Relaxed structures: F-43m SiGe(110) on I4/m Ga2Te5(101)

2 cells of SiGe(110) on 1 of Ga2Te5(101), with [1-1-2] along [1-1-1]; the film is strained by +2.5% and −4.6% in the plane and +1.4% along its normal. The learned potential PET-MAD placed the film on the substrate, for up to three pairs of terminations. DFT then relaxed up to 6 Å on each side of the interface, with the rest of the substrate held and the rest of the film rigid, and the same atoms of each slab alone.

The interface (Ga10Ge24H4Si24Te25), relaxed in r2SCAN+rVV10:
87
Lattice="6.6256 0 0 1.7763 6.383 0 0 0 64" pbc="T T F"
Te 3.451 4.487 7.263
Te 6.546 1.798 8.259
Ga 2.31 2.756 8.701
Te 5.634 4.567 9.062
Te 3.327 0.951 10.291
Ga 0.714 0.62 10.519
Te 1.685 4.558 10.93
Te 6.384 1.681 12.761
Ga 7.345 5.58 13.177
Te 4.734 5.309 13.515
Te 2.256 1.714 14.48
Te 1.555 4.502 15.446
Ga 5.569 4.231 15.784
Te 4.754 1.747 16.2
Te 4.607 5.365 17.973
Ga 3.793 2.881 18.39
Te 1.181 2.61 18.727
Te 7.105 5.398 19.693
Te 4.628 1.803 20.659
Ga 2.016 1.532 20.996
Te 2.978 5.431 21.413
Te 1.055 2.666 23.186
Ga 0.24 0.182 23.602
Te 6.031 6.294 23.94
Te 3.553 2.699 24.905
Te 2.851 5.487 25.871
Ga 6.865 5.216 26.209
Te 6.051 2.732 26.625
Te 5.873 6.363 28.347
Ga 5.099 3.914 28.812
Te 2.493 3.522 29.134
Te 1.895 6.253 30.055
Te 5.903 2.676 31.117
Ga 3.119 2.524 31.522
Te 4.387 6.297 31.675
Ge 5.501 0.078 33.485
Ge 3.292 3.492 33.77
Si 3.006 5.878 33.827
Si 5.469 2.483 33.887
Ge 2.439 0.247 35.739
Si 2.243 2.63 35.73
Ge 6.643 3.488 35.702
Si 6.498 5.894 35.693
Ge 5.735 0.265 37.705
Si 5.571 2.656 37.694
Ge 3.315 3.459 37.698
Si 3.14 5.846 37.711
Ge 2.427 0.27 39.683
Si 2.259 2.657 39.682
Ge 6.628 3.461 39.683
Si 6.459 5.849 39.682
Ge 5.74 0.27 41.665
Si 5.571 2.657 41.665
Ge 3.316 3.461 41.665
Si 3.147 5.849 41.665
Ge 2.427 0.27 43.648
Si 2.259 2.657 43.648
Ge 6.628 3.461 43.648
Si 6.459 5.849 43.648
Ge 5.74 0.27 45.631
Si 5.571 2.657 45.63
Ge 3.316 3.461 45.631
Si 3.147 5.849 45.63
Ge 2.427 0.27 47.613
Si 2.259 2.657 47.613
Ge 6.628 3.461 47.613
Si 6.459 5.849 47.613
Ge 5.74 0.27 49.596
Si 5.571 2.657 49.596
Ge 3.316 3.461 49.596
Si 3.147 5.849 49.596
Ge 2.428 0.264 51.576
Si 2.259 2.653 51.577
Ge 6.629 3.456 51.576
Si 6.46 5.845 51.577
Ge 5.738 0.259 53.558
Si 5.575 2.652 53.56
Ge 3.313 3.45 53.558
Si 3.15 5.844 53.56
Ge 2.437 0.268 55.527
Si 2.258 2.648 55.538
Ge 6.638 3.459 55.527
Si 6.459 5.84 55.538
H 5.424 0.025 56.703
H 5.883 2.888 56.739
H 3 3.217 56.703
H 3.459 6.08 56.739

The strained slab of F-43m SiGe(110) alone (Ge24H4Si24), relaxed in r2SCAN+rVV10:
52
Lattice="6.6256 0 0 1.7763 6.383 0 0 0 38.4" pbc="T T F"
Ge 5.516 0.059 7.531
Ge 3.091 3.25 7.531
Si 5.191 2.328 8.313
Si 2.766 5.52 8.313
Si 2.266 2.631 9.761
Si 6.467 5.822 9.761
Ge 2.411 0.223 9.858
Ge 6.612 3.414 9.858
Ge 5.702 0.206 11.808
Si 5.542 2.601 11.845
Ge 3.278 3.397 11.808
Si 3.117 5.792 11.845
Ge 2.404 0.22 13.817
Si 2.235 2.607 13.816
Ge 6.605 3.411 13.817
Si 6.436 5.799 13.816
Ge 5.717 0.22 15.799
Si 5.548 2.607 15.799
Ge 3.292 3.411 15.799
Si 3.123 5.799 15.799
Ge 2.404 0.22 17.782
Si 2.235 2.607 17.782
Ge 6.605 3.411 17.782
Si 6.436 5.799 17.782
Ge 5.717 0.22 19.765
Si 5.548 2.607 19.764
Ge 3.292 3.411 19.765
Si 3.123 5.799 19.764
Ge 2.404 0.22 21.747
Si 2.235 2.607 21.747
Ge 6.605 3.411 21.747
Si 6.436 5.799 21.747
Ge 5.717 0.22 23.73
Si 5.548 2.607 23.73
Ge 3.292 3.411 23.73
Si 3.123 5.799 23.73
Ge 2.405 0.214 25.71
Si 2.235 2.603 25.71
Ge 6.606 3.406 25.71
Si 6.436 5.795 25.71
Ge 5.715 0.209 27.692
Si 5.552 2.603 27.694
Ge 3.29 3.4 27.692
Si 3.127 5.794 27.694
Ge 2.414 0.218 29.661
Si 2.235 2.599 29.672
Ge 6.615 3.41 29.661
Si 6.436 5.79 29.672
H 2.977 3.167 30.837
H 7.178 6.358 30.837
H 5.86 2.839 30.872
H 3.436 6.03 30.872
